Relaxed structures from a DFT study of SiCl2I adsorbed on Si-terminated TiSi(210) (axes b < c < a)

They can include metastable forms and reference structures, such as a clean host or a free molecule. Learned potentials proposed many of the starting structures, and made any amorphous part.

A slab (Cl2ISi33Ti32), relaxed in rev-vdW-DF2 with the first 36 atoms held:
68
Lattice="10.9641 0 0 -4.5495 8.8918 0 0 0 25" pbc="T T F"
Si -0.157 1.901 6
Si 4.657 3.206 6
Si -2.432 6.347 6
Si 2.382 7.652 6
Ti 2.087 3.151 6.142
Ti 6.984 4.295 6.142
Ti -0.188 7.597 6.142
Ti 4.709 8.741 6.142
Ti 1.447 0.019 6.636
Ti 6.344 1.162 6.636
Ti -0.828 4.465 6.636
Ti 4.069 5.608 6.636
Si 3.774 1.107 6.778
Si 8.588 2.413 6.778
Si 1.499 5.553 6.778
Si 6.313 6.859 6.778
Si 8.401 0.67 8.426
Si 2.251 1.975 8.426
Si 6.126 5.116 8.426
Si -0.024 6.421 8.426
Ti -0.319 1.92 8.568
Ti 4.578 3.064 8.568
Ti -2.594 6.366 8.568
Ti 2.303 7.51 8.568
Ti 7.73 3.234 9.062
Ti 1.663 4.377 9.062
Ti 5.455 7.68 9.062
Ti -0.612 8.823 9.062
Si 6.182 1.181 9.204
Si -0.907 4.322 9.204
Si 3.907 5.627 9.204
Si -3.182 8.768 9.204
Si -0.155 0.744 10.852
Si 3.72 3.885 10.852
Si -2.43 5.19 10.852
Si 1.445 8.331 10.852
Ti 8.235 0.702 11.027
Ti 2.166 1.827 11.034
Ti 5.958 5.133 11.044
Ti -0.104 6.277 11.027
Ti 5.329 2.011 11.515
Ti -0.745 3.146 11.501
Ti 3.051 6.445 11.488
Ti -3.008 7.582 11.491
Si 1.517 4.354 11.618
Si -0.756 8.808 11.621
Si 7.633 3.13 11.685
Si 5.368 7.568 11.655
Ti 1.301 8.382 13.346
Ti -0.229 0.649 13.363
Ti 3.59 3.949 13.351
Ti -2.487 5.111 13.353
Si 3.869 8.365 13.4
Si 1.317 2.749 13.518
Si 6.179 3.94 13.544
Si -0.963 7.187 13.507
Ti 2.932 0.836 13.775
Ti 0.66 5.29 13.756
Ti 5.577 6.381 13.925
Ti 7.882 1.893 13.957
Si -0.914 3.253 14.143
Si 2.917 6.322 14.148
Si -3.185 7.649 14.143
Si 5.206 1.867 14.183
Si 10.215 0.608 15.801
Cl 8.111 1.261 16.378
I 5.347 6.95 16.754
Cl 0.291 1.484 17.401

A slab (Cl2ISi33Ti32), relaxed in rev-vdW-DF2 with the first 36 atoms held:
68
Lattice="10.9641 0 0 -4.5495 8.8918 0 0 0 25" pbc="T T F"
Si -0.157 1.901 6
Si 4.657 3.206 6
Si -2.432 6.347 6
Si 2.382 7.652 6
Ti 2.087 3.151 6.142
Ti 6.984 4.295 6.142
Ti -0.188 7.597 6.142
Ti 4.709 8.741 6.142
Ti 1.447 0.019 6.636
Ti 6.344 1.162 6.636
Ti -0.828 4.465 6.636
Ti 4.069 5.608 6.636
Si 3.774 1.107 6.778
Si 8.588 2.413 6.778
Si 1.499 5.553 6.778
Si 6.313 6.859 6.778
Si 8.401 0.67 8.426
Si 2.251 1.975 8.426
Si 6.126 5.116 8.426
Si -0.024 6.421 8.426
Ti -0.319 1.92 8.568
Ti 4.578 3.064 8.568
Ti -2.594 6.366 8.568
Ti 2.303 7.51 8.568
Ti 7.73 3.234 9.062
Ti 1.663 4.377 9.062
Ti 5.455 7.68 9.062
Ti -0.612 8.823 9.062
Si 6.182 1.181 9.204
Si -0.907 4.322 9.204
Si 3.907 5.627 9.204
Si -3.182 8.768 9.204
Si -0.155 0.744 10.852
Si 3.72 3.885 10.852
Si -2.43 5.19 10.852
Si 1.445 8.331 10.852
Ti 8.236 0.701 11.027
Ti 2.167 1.827 11.033
Ti 5.958 5.133 11.04
Ti -0.103 6.276 11.027
Ti 5.328 2.013 11.513
Ti -0.745 3.147 11.502
Ti 3.05 6.445 11.489
Ti -3.01 7.583 11.488
Si 1.516 4.352 11.618
Si -0.756 8.808 11.62
Si 7.632 3.131 11.687
Si 5.365 7.566 11.656
Ti 1.301 8.392 13.348
Ti -0.224 0.632 13.366
Ti 3.583 3.952 13.351
Ti -2.481 5.111 13.354
Si 3.864 8.371 13.407
Si 1.31 2.742 13.52
Si 6.175 3.955 13.541
Si -0.947 7.186 13.505
Ti 2.937 0.839 13.774
Ti 0.655 5.278 13.757
Ti 5.573 6.402 13.94
Ti 7.866 1.899 13.954
Si 2.91 6.321 14.143
Si -3.168 7.636 14.117
Si 5.198 1.882 14.178
Si -0.92 3.234 14.152
Si 10.394 0.266 15.807
Cl 5.417 7.007 16.422
I 8.009 1.206 16.715
Cl 0.674 0.83 17.406

A slab (Cl2ISi33Ti32), relaxed in rev-vdW-DF2 with the first 36 atoms held:
68
Lattice="10.9641 0 0 -4.5495 8.8918 0 0 0 25" pbc="T T F"
Si -0.157 1.901 6
Si 4.657 3.206 6
Si -2.432 6.347 6
Si 2.382 7.652 6
Ti 2.087 3.151 6.142
Ti 6.984 4.295 6.142
Ti -0.188 7.597 6.142
Ti 4.709 8.741 6.142
Ti 1.447 0.019 6.636
Ti 6.344 1.162 6.636
Ti -0.828 4.465 6.636
Ti 4.069 5.608 6.636
Si 3.774 1.107 6.778
Si 8.588 2.413 6.778
Si 1.499 5.553 6.778
Si 6.313 6.859 6.778
Si 8.401 0.67 8.426
Si 2.251 1.975 8.426
Si 6.126 5.116 8.426
Si -0.024 6.421 8.426
Ti -0.319 1.92 8.568
Ti 4.578 3.064 8.568
Ti -2.594 6.366 8.568
Ti 2.303 7.51 8.568
Ti 7.73 3.234 9.062
Ti 1.663 4.377 9.062
Ti 5.455 7.68 9.062
Ti -0.612 8.823 9.062
Si 6.182 1.181 9.204
Si -0.907 4.322 9.204
Si 3.907 5.627 9.204
Si -3.182 8.768 9.204
Si -0.155 0.744 10.852
Si 3.72 3.885 10.852
Si -2.43 5.19 10.852
Si 1.445 8.331 10.852
Ti 8.234 0.683 11.045
Ti 2.171 1.832 11.028
Ti 5.961 5.15 11.025
Ti -0.107 6.274 11.032
Ti 5.325 1.998 11.487
Ti -0.734 3.137 11.491
Ti 3.056 6.46 11.519
Ti -3.018 7.593 11.499
Si 1.518 4.366 11.625
Si -0.757 8.799 11.618
Si 7.644 3.116 11.652
Si 5.361 7.576 11.696
Ti 3.573 3.945 13.348
Ti -2.506 5.088 13.342
Ti -0.208 0.67 13.358
Si 6.133 3.92 13.38
Ti 1.315 8.399 13.353
Si 1.32 2.743 13.507
Si -0.959 7.19 13.512
Si 3.906 8.401 13.556
Ti 2.932 0.839 13.755
Ti 0.663 5.288 13.791
Ti 7.846 1.968 13.947
Ti 5.616 6.331 13.976
Si 5.186 1.877 14.142
Si -0.9 3.204 14.132
Si -3.187 7.692 14.145
Si 2.938 6.323 14.192
Si 7.936 4.824 15.746
Cl 7.588 2.693 16.431
Cl 5.896 5.598 16.395
I -1.576 5.686 17.619

A slab (Cl2ISi33Ti32), relaxed in rev-vdW-DF2 with the first 36 atoms held:
68
Lattice="10.9641 0 0 -4.5495 8.8918 0 0 0 25" pbc="T T F"
Si -0.157 1.901 6
Si 4.657 3.206 6
Si -2.432 6.347 6
Si 2.382 7.652 6
Ti 2.087 3.151 6.142
Ti 6.984 4.295 6.142
Ti -0.188 7.597 6.142
Ti 4.709 8.741 6.142
Ti 1.447 0.019 6.636
Ti 6.344 1.162 6.636
Ti -0.828 4.465 6.636
Ti 4.069 5.608 6.636
Si 3.774 1.107 6.778
Si 8.588 2.413 6.778
Si 1.499 5.553 6.778
Si 6.313 6.859 6.778
Si 8.401 0.67 8.426
Si 2.251 1.975 8.426
Si 6.126 5.116 8.426
Si -0.024 6.421 8.426
Ti -0.319 1.92 8.568
Ti 4.578 3.064 8.568
Ti -2.594 6.366 8.568
Ti 2.303 7.51 8.568
Ti 7.73 3.234 9.062
Ti 1.663 4.377 9.062
Ti 5.455 7.68 9.062
Ti -0.612 8.823 9.062
Si 6.182 1.181 9.204
Si -0.907 4.322 9.204
Si 3.907 5.627 9.204
Si -3.182 8.768 9.204
Si -0.155 0.744 10.852
Si 3.72 3.885 10.852
Si -2.43 5.19 10.852
Si 1.445 8.331 10.852
Ti 8.238 0.699 11.035
Ti 2.164 1.828 11.016
Ti 5.963 5.126 11.036
Ti -0.108 6.285 11.039
Ti 5.335 2.024 11.502
Ti -0.739 3.142 11.493
Ti 3.043 6.439 11.484
Ti -3.007 7.59 11.489
Si 1.517 4.352 11.615
Si 7.64 3.127 11.679
Si 5.368 7.555 11.65
Si -0.762 8.833 11.677
Ti -0.216 0.628 13.345
Ti 3.602 3.957 13.351
Ti -2.473 5.1 13.356
Ti 1.311 8.377 13.353
Si 3.859 8.361 13.389
Si 1.328 2.732 13.483
Si 6.193 3.956 13.542
Si -0.946 7.175 13.506
Ti 0.652 5.268 13.757
Ti 7.872 1.883 13.942
Ti 5.564 6.396 13.93
Ti 2.943 0.822 14.022
Si 5.249 1.879 14.148
Si -0.907 3.21 14.138
Si 2.9 6.313 14.135
Si -3.186 7.583 14.112
Si 9.926 0.175 15.581
Cl 8.063 1.083 16.393
Cl 5.216 7.013 16.443
I 2.753 0.851 16.677

A slab (Cl2ISi33Ti32), relaxed in rev-vdW-DF2 with the first 36 atoms held:
68
Lattice="10.9641 0 0 -4.5495 8.8918 0 0 0 25" pbc="T T F"
Si -0.157 1.901 6
Si 4.657 3.206 6
Si -2.432 6.347 6
Si 2.382 7.652 6
Ti 2.087 3.151 6.142
Ti 6.984 4.295 6.142
Ti -0.188 7.597 6.142
Ti 4.709 8.741 6.142
Ti 1.447 0.019 6.636
Ti 6.344 1.162 6.636
Ti -0.828 4.465 6.636
Ti 4.069 5.608 6.636
Si 3.774 1.107 6.778
Si 8.588 2.413 6.778
Si 1.499 5.553 6.778
Si 6.313 6.859 6.778
Si 8.401 0.67 8.426
Si 2.251 1.975 8.426
Si 6.126 5.116 8.426
Si -0.024 6.421 8.426
Ti -0.319 1.92 8.568
Ti 4.578 3.064 8.568
Ti -2.594 6.366 8.568
Ti 2.303 7.51 8.568
Ti 7.73 3.234 9.062
Ti 1.663 4.377 9.062
Ti 5.455 7.68 9.062
Ti -0.612 8.823 9.062
Si 6.182 1.181 9.204
Si -0.907 4.322 9.204
Si 3.907 5.627 9.204
Si -3.182 8.768 9.204
Si -0.155 0.744 10.852
Si 3.72 3.885 10.852
Si -2.43 5.19 10.852
Si 1.445 8.331 10.852
Ti 8.232 0.69 11.038
Ti 2.169 1.831 11.034
Ti 5.959 5.138 11.019
Ti -0.103 6.276 11.028
Ti 5.328 2.007 11.5
Ti -0.743 3.143 11.512
Ti 3.055 6.45 11.49
Ti -3.014 7.59 11.501
Si 1.516 4.356 11.615
Si -0.762 8.805 11.618
Si 7.637 3.126 11.663
Si 5.367 7.565 11.683
Ti 3.572 3.976 13.343
Ti -0.198 0.651 13.354
Ti -2.467 5.096 13.357
Ti 1.307 8.381 13.375
Si 1.315 2.742 13.527
Si 6.193 3.977 13.47
Si -0.971 7.185 13.507
Si 3.91 8.387 13.47
Ti 2.914 0.821 13.776
Ti 0.656 5.281 13.757
Ti 7.858 1.924 13.934
Ti 5.568 6.371 14.027
Si 5.14 1.97 14.093
Si 2.914 6.321 14.129
Si -0.915 3.208 14.181
Si -3.187 7.66 14.162
Si 5.947 0.304 15.684
Cl 7.748 1.394 16.415
I 5.55 6.008 16.655
Cl 4.719 0.451 17.369
